Relaxed surfaces of InGa7Mg4Te16 (P-4)

Miller indices refer to the conventional cell with roughly a = 8.8 Å, c = 11.9 Å. A slab's termination, or an adsorbate's site, needn't be the most stable one. Unless it was free, the lattice is the bulk crystal's, which may come from another functional.

A (111) slab (14 Ga, 2 In, 8 Mg and 32 Te atoms), relaxed in r2SCAN with the first 24 atoms held:
56
Lattice="12.4511 0 0 6.2256 13.4659 0 0 0 24.2058" pbc="T T F"
Te 7.994 5.675 10.045
Te 14.127 5.78 9.976
Te 17.246 12.519 9.991
Te 11.023 12.562 10.039
Mg 12.451 3.605 10.623
Mg 6.226 3.585 10.663
Mg 9.361 10.385 10.672
Mg 15.542 10.385 10.673
Te 1.591 1.419 11.405
Te 7.794 1.364 11.38
Te 10.939 8.166 11.405
Te 4.604 8.177 11.516
Te 10.683 4.296 12.69
Te 4.55 4.3 12.816
Te 7.657 11.048 12.812
Te 13.879 11.112 12.82
Ga 3.141 2.143 13.418
Ga 9.31 2.16 13.384
Ga 12.47 8.963 13.409
Ga 6.206 8.937 13.46
Te 4.658 0.044 13.912
Te 10.86 0.096 13.943
Te 14.072 6.934 13.9
Te 7.737 6.837 13.954
Te 4.681 7.077 7.017
Te 7.891 0.386 7.172
Te 1.677 0.477 7.179
Te 10.993 7.13 7.188
Te 10.965 2.915 8.266
Te 4.718 2.974 8.31
Ga 3.517 5.261 8.314
Te 14.036 9.711 8.323
Te 7.93 9.818 8.253
Ga 9.822 5.22 8.361
Ga 12.875 12.019 8.394
Ga 6.69 12.072 8.368
In 6.217 7.784 9.249
Ga 9.331 1.041 9.257
Ga 3.113 1.077 9.279
Ga 12.442 7.786 9.271
Ga 6.167 4.838 14.902
In 12.377 4.855 14.944
Ga 9.293 11.548 14.896
Ga 15.505 11.59 14.917
Te 7.926 2.922 15.487
Te 11.05 9.653 15.503
Te 1.787 2.814 15.562
Te 4.835 9.717 15.562
Mg 0.428 0.422 15.806
Mg 6.633 0.489 15.798
Mg 3.561 7.281 15.833
Mg 9.675 7.275 15.88
Te 4.942 5.347 17.065
Te 8.089 12.022 17.076
Te 14.28 12.088 17.081
Te 11.039 5.425 17.231

A (001) slab (7 Ga, 1 In, 4 Mg and 16 Te atoms), relaxed in r2SCAN with the first 10 atoms held:
28
Lattice="8.8043 0 0 0 8.8043 0 0 0 26.3103" pbc="T T F"
Te 8.7 2.397 11.706
Te 0.104 6.408 11.706
Te 4.518 2.148 11.767
Te 4.286 6.656 11.767
In 0 0 13.155
Ga 4.402 4.402 13.155
Te 2.148 4.286 14.543
Te 6.656 4.518 14.543
Te 2.397 0.104 14.604
Te 6.408 8.7 14.604
Te 6.527 0.152 8.424
Te 2.277 8.653 8.424
Te 6.565 4.325 8.532
Te 2.24 4.48 8.532
Ga 0 4.402 9.763
Mg 2.309 2.04 10.067
Ga 6.498 2.094 10.063
Ga 2.306 6.71 10.063
Mg 6.495 6.765 10.067
Ga 2.094 2.306 16.247
Mg 6.765 2.309 16.244
Mg 2.04 6.495 16.244
Ga 6.71 6.498 16.247
Ga 4.402 0 16.547
Te 4.325 2.24 17.778
Te 4.48 6.565 17.778
Te 0.152 2.277 17.886
Te 8.653 6.527 17.886

A (111) slab (28 Ga, 4 In, 16 Mg and 64 Te atoms), relaxed in r2SCAN with the first 38 atoms held:
112
Lattice="14.8354 0 0 4.3853 22.6035 0 0 0 25.3806" pbc="T T F"
Mg 10.723 1.553 10.673
Mg 8.129 7.163 10.672
Mg 15.477 7.155 10.663
Mg 5.498 12.854 10.673
Mg 10.252 18.457 10.663
Mg 17.74 18.465 10.672
Te 6.777 4.799 11.405
Te 14.119 4.8 11.38
Te 11.566 10.453 11.405
Te 8.894 16.102 11.38
Te 16.388 16.101 11.405
Te 6.341 21.755 11.405
Te 4.129 10.554 11.516
Te 13.74 21.856 11.516
Te 3.157 3.408 12.69
Te 12.767 14.709 12.69
Te 10.685 3.367 12.82
Te 8.016 8.988 12.812
Te 15.422 8.976 12.816
Te 5.46 14.669 12.82
Te 10.197 20.278 12.816
Te 17.627 20.29 12.812
Ga 8.144 3.744 13.409
Ga 15.478 3.758 13.384
Ga 12.874 9.349 13.418
Ga 2.919 15.046 13.409
Ga 10.253 15.06 13.384
Ga 7.649 20.651 13.418
Ga 5.491 9.419 13.46
Ga 15.102 20.72 13.46
Te 6.974 1.438 13.9
Te 14.255 1.484 13.943
Te 11.605 7.093 13.912
Te 16.585 12.74 13.9
Te 9.03 12.786 13.943
Te 6.38 18.394 13.912
Te 4.227 7.148 13.954
Te 13.838 18.449 13.954
Te 12.746 21.48 7.074
Te 5.838 4.389 7.233
Te 13.261 4.368 7.192
Te 10.678 10.044 7.208
Te 8.077 15.678 7.174
Te 5.53 21.395 7.211
Te 15.488 15.784 7.254
Te 6.817 8.433 8.248
Te 2.057 2.659 8.287
Te 9.507 2.712 8.343
Te 14.455 8.404 8.349
Te 4.302 14.019 8.331
Te 11.699 13.968 8.306
Te 16.675 19.623 8.27
Te 9.107 19.66 8.323
Ga 8.482 10.407 8.448
Ga 5.915 16.05 8.434
Ga 10.638 21.743 8.445
Ga 3.649 4.679 8.485
Ga 11.103 4.752 8.468
Ga 13.284 15.998 8.491
Ga 18.183 21.707 8.46
Ga 16.455 10.135 8.712
Ga 14.498 3.335 9.24
In 4.164 9.071 9.164
Ga 12.001 9.051 9.228
Ga 9.294 14.64 9.247
In 14.094 20.304 9.212
Ga 7.076 3.315 9.267
Ga 16.721 14.635 9.26
Ga 6.7 20.283 9.258
Te 15.603 12.303 9.88
Te 10.827 6.726 10.037
Te 5.948 1.024 10.121
Te 13.421 1.016 10.091
Te 8.203 12.325 10.096
Te 5.606 17.962 10.086
Te 3.34 6.54 10.187
Te 12.944 17.882 10.159
Mg 3.204 1.526 10.667
Mg 12.89 12.8 10.665
Ga 3.959 18.91 14.751
In 4.382 2.119 14.95
Ga 11.801 2.109 14.924
Ga 1.757 7.743 14.903
Ga 9.16 7.719 14.896
Ga 6.6 13.447 14.936
In 13.995 13.4 14.948
Ga 11.323 18.983 14.916
Te 8.177 5.325 15.501
Te 15.586 5.336 15.485
Te 5.635 11.014 15.545
Te 17.763 16.618 15.525
Te 10.151 16.687 15.468
Te 12.906 10.86 15.56
Te 7.788 22.151 15.587
Te 15.28 22.281 15.575
Mg 12.838 5.507 15.807
Mg 2.897 11.138 15.838
Mg 10.163 11.106 15.817
Mg 12.503 22.408 15.826
Mg 5.093 22.473 15.765
Mg 5.444 5.593 15.891
Mg 15.004 16.852 15.869
Mg 7.34 17.235 16.316
Te 11.754 3.418 17.091
Te 9.087 9.002 17.079
Te 16.545 9.067 17.064
Te 6.519 14.734 17.092
Te 4.065 20.228 17.068
Te 11.338 20.352 17.064
Te 4.331 3.576 17.234
Te 13.904 14.857 17.234
Te 6.452 19.285 18.088

A (100) slab (14 Ga, 2 In, 8 Mg and 32 Te atoms), relaxed in r2SCAN with the first 28 atoms held:
56
Lattice="8.8043 0 0 0 11.9404 0 0 0 30.0588" pbc="T T F"
Te 6.668 4.594 11.575
Te 2.397 10.491 11.584
In 0 0 11.688
Ga 4.402 5.955 11.688
Te 2.137 4.594 11.801
Te 6.408 10.491 11.792
Te 4.286 1.388 13.836
Te 8.691 7.346 13.825
Ga 2.208 3.022 13.923
Mg 6.588 3.017 13.905
Mg 2.217 8.923 13.905
Ga 6.569 8.918 13.896
Te 4.501 7.286 13.972
Te 0.104 1.449 14.085
Te 2.284 4.655 15.991
Te 6.656 10.552 15.974
Ga 4.402 0 16.09
Ga 0 5.985 16.09
Te 6.52 4.655 16.189
Te 2.148 10.552 16.206
Te 8.7 1.449 18.095
Te 4.303 7.286 18.208
Te 4.518 1.388 18.344
Mg 2.217 3.017 18.275
Ga 6.597 3.022 18.257
Ga 2.235 8.918 18.284
Mg 6.587 8.923 18.275
Te 0.113 7.346 18.355
Te 2.188 4.585 7.015
Te 6.597 10.491 7.106
Te 6.548 4.568 7.32
Te 2.16 10.469 7.398
Ga 0.054 5.518 7.866
Ga 4.462 11.459 7.918
Te 8.696 1.454 9.305
Mg 2.189 3.098 9.319
Ga 6.59 3.034 9.399
Te 4.292 7.264 9.419
Mg 6.562 8.951 9.366
Ga 2.222 8.903 9.451
Te 4.466 1.483 9.651
Te 0.071 7.394 9.692
Te 6.66 4.608 20.394
Ga 4.355 5.898 20.455
Te 2.36 10.454 20.458
In 8.758 11.896 20.463
Te 2.029 4.587 20.638
Te 6.351 10.429 20.698
Mg 1.98 8.372 22.194
Ga 6.725 8.355 22.196
Ga 2.338 2.666 22.322
Mg 6.433 2.659 22.293
Te 4.45 7.137 22.819
Te 0.098 1.424 22.929
Te 4.247 1.731 23.601
Te 8.627 7.485 23.554

A (100) slab (14 Ga, 2 In, 8 Mg and 32 Te atoms), relaxed in r2SCAN with the first 28 atoms held:
56
Lattice="8.8043 0 0 0 11.9404 0 0 0 30.0588" pbc="T T F"
Te 6.668 4.594 11.575
Te 2.397 10.491 11.584
In 0 0 11.688
Ga 4.402 5.955 11.688
Te 2.137 4.594 11.801
Te 6.408 10.491 11.792
Te 4.286 1.388 13.836
Te 8.691 7.346 13.825
Ga 2.208 3.022 13.923
Mg 6.588 3.017 13.905
Mg 2.217 8.923 13.905
Ga 6.569 8.918 13.896
Te 4.501 7.286 13.972
Te 0.104 1.449 14.085
Te 2.284 4.655 15.991
Te 6.656 10.552 15.974
Ga 4.402 0 16.09
Ga 0 5.985 16.09
Te 6.52 4.655 16.189
Te 2.148 10.552 16.206
Te 8.7 1.449 18.095
Te 4.303 7.286 18.208
Te 4.518 1.388 18.344
Mg 2.217 3.017 18.275
Ga 6.597 3.022 18.257
Ga 2.235 8.918 18.284
Mg 6.587 8.923 18.275
Te 0.113 7.346 18.355
Te 2.208 4.603 7.027
Te 6.618 10.503 7.115
Te 6.548 4.569 7.315
Te 2.162 10.465 7.39
Ga 0.055 5.516 7.862
Ga 4.465 11.452 7.909
Te 8.7 1.459 9.307
Mg 2.193 3.099 9.321
Ga 6.589 3.034 9.396
Te 4.295 7.267 9.42
Ga 2.222 8.902 9.448
Mg 6.566 8.951 9.367
Te 4.466 1.479 9.643
Te 0.071 7.391 9.691
Te 6.668 4.61 20.395
Ga 4.357 5.898 20.457
Te 2.372 10.46 20.455
In 8.76 11.893 20.465
Te 2.028 4.586 20.64
Te 6.344 10.436 20.687
Mg 1.984 8.378 22.19
Ga 6.723 8.359 22.183
Ga 2.332 2.648 22.307
Mg 6.428 2.653 22.284
Te 4.45 7.144 22.816
Te 0.087 1.421 22.931
Te 4.244 1.661 23.544
Te 8.626 7.488 23.538

A (110) slab (14 Ga, 2 In, 8 Mg and 32 Te atoms), relaxed in r2SCAN with the first 20 atoms held:
56
Lattice="11.9404 0 0 0 12.4511 0 0 0 27.1318" pbc="T T F"
Ga 3.022 6.206 12.022
Mg 8.923 6.226 12.029
Ga 3.022 0.019 12.08
Mg 8.923 0 12.073
Ga 5.985 3.113 12.051
Ga 5.955 9.338 12.051
Te 1.449 4.604 13.396
Te 10.491 7.994 13.543
Te 1.388 10.939 13.488
Te 4.655 1.428 13.596
Te 4.594 7.657 13.573
Te 10.552 1.675 13.652
Te 7.346 4.635 13.733
Te 7.286 10.883 13.736
Ga 8.918 9.367 15.145
Ga 0 0 15.164
Mg 3.017 3.09 15.164
Ga 8.918 3.084 15.183
In 0 6.226 15.164
Mg 3.017 9.361 15.164
Te 1.761 10.962 6.96
Te 1.591 4.866 7.131
Te 10.239 1.612 7.226
Te 10.397 7.699 7.401
In 0.127 12.416 8.534
Ga 0.108 6.159 8.716
Mg 2.53 3.499 9.215
Mg 2.52 9.648 9.151
Ga 9.428 2.768 9.298
Ga 9.437 8.942 9.362
Te 7.334 1.606 10.324
Te 7.29 7.83 10.311
Te 10.65 4.631 10.517
Te 4.659 4.781 10.487
Te 10.617 10.852 10.529
Te 4.581 10.993 10.514
Te 1.317 7.649 10.633
Te 1.357 1.485 10.665
Te 7.23 1.648 16.595
Te 7.267 7.935 16.611
Te 4.698 4.683 16.741
Te 10.557 10.786 16.689
Te 4.7 10.929 16.744
Te 10.463 4.49 16.808
Te 1.362 1.51 16.882
Te 1.464 7.823 16.989
Ga 3.478 0.376 17.895
Ga 3.573 6.629 17.925
Mg 8.475 12.107 18.029
Mg 8.351 5.846 18.054
Ga 6.064 3.132 18.551
Ga 6.112 9.428 18.559
Te 4.387 1.628 19.87
Te 4.545 7.835 19.903
Te 7.545 4.405 20.148
Te 7.596 10.731 20.13

A (112) slab (21 Ga, 3 In, 12 Mg and 48 Te atoms), relaxed in r2SCAN with the first 28 atoms held:
84
Lattice="12.4511 0 0 0 17.2512 0 0 0 25.4651" pbc="T T F"
Te 4.658 12.277 11.479
Te 10.86 12.316 11.525
Te 10.939 3.523 11.703
Mg 3.09 5.859 11.719
Mg 9.361 5.86 11.719
Ga 3.113 10.14 11.685
Ga 9.338 10.16 11.707
Ga 3.141 14.423 11.682
Ga 9.31 14.451 11.656
Te 10.683 16.696 11.682
Te 4.604 3.498 11.811
Te 4.794 8.099 11.756
Te 11.023 8.125 11.815
Te 4.55 16.66 11.802
Te 7.737 1.448 13.692
Te 1.621 1.557 13.672
Te 1.568 9.845 13.812
Mg 0 12.178 13.843
Mg 6.225 12.21 13.812
Ga 0.019 3.637 13.857
Ga 6.206 3.596 13.897
Te 7.816 9.889 13.853
Te 1.768 14.356 13.926
Te 7.901 14.477 13.895
In 0 16.529 13.85
Ga 6.226 16.529 13.85
Te 7.657 5.803 13.958
Te 1.428 5.861 13.986
Te 4.328 12.652 6.529
Te 10.644 12.656 6.573
Te 4.563 3.791 7.204
Te 5.014 8.226 7.196
Te 11.197 8.201 7.227
Te 4.561 16.769 7.224
Te 10.824 16.771 7.171
Te 10.945 3.804 7.411
Mg 3.518 10.355 7.844
Ga 3.367 14.506 7.805
Ga 9.626 14.519 7.793
Mg 9.773 10.378 7.875
Ga 3.414 1.726 8.03
Ga 9.728 1.709 8.08
Te 1.567 5.971 9.342
Te 7.908 6.099 9.302
Ga 6.161 8.112 9.448
In 6.148 3.979 9.499
Ga 12.342 8.06 9.48
Te 7.725 14.302 9.523
Mg 0.008 16.677 9.509
Mg 6.224 16.656 9.541
Ga 12.432 3.92 9.56
Te 1.511 14.322 9.585
Te 1.425 10.278 9.689
Te 7.666 10.334 9.707
Te 7.84 1.647 9.763
Te 1.574 1.714 9.774
Te 10.85 7.763 15.645
Te 4.621 7.789 15.672
Ga 3.157 9.92 15.918
Ga 9.408 9.891 15.962
Te 4.404 12.265 15.974
Te 4.718 16.222 15.977
Mg 3.094 1.411 16.116
Mg 9.265 1.421 16.12
Te 11.057 3.599 16.088
Ga 3.051 5.587 16.098
Ga 9.281 5.565 16.074
Te 10.692 12.227 16.065
Te 10.82 16.203 16.109
Te 4.837 3.63 16.157
Mg 0.389 7.545 17.515
Mg 6.632 7.54 17.524
Ga 0.295 12.12 17.609
In 6.548 12.215 17.701
Ga 0.428 16.349 17.68
Ga 6.656 16.489 17.699
Te 7.997 9.912 18.236
Te 1.665 9.991 18.158
Te 1.655 1.1 18.437
Te 7.727 1.35 18.39
Te 1.947 5.583 18.392
Te 8.201 5.569 18.378
Te 1.309 14.142 18.699
Te 7.503 14.403 18.945
